Relaxed surfaces of YZr2Sn (Cmcm)

Miller indices refer to the conventional cell with roughly a = 4.4 Å, b = 21.4 Å, c = 4.4 Å. A slab's termination, or an adsorbate's site, needn't be the most stable one. Unless it was free, the lattice is the bulk crystal's, which may come from another functional.

A (010) slab (2 Sn, 2 Y and 4 Zr atoms), relaxed in r2SCAN:
8
Lattice="4.3862 0 0 0 4.3957 0 0 0 23.4249" pbc="T T F"
Y 0 3.297 7.772
Sn 2.193 1.099 8.237
Zr 0 1.099 10.529
Zr 2.193 3.297 10.59
Zr 2.193 1.099 12.835
Zr 0 3.297 12.896
Sn 2.193 3.297 15.187
Y 0 1.099 15.653
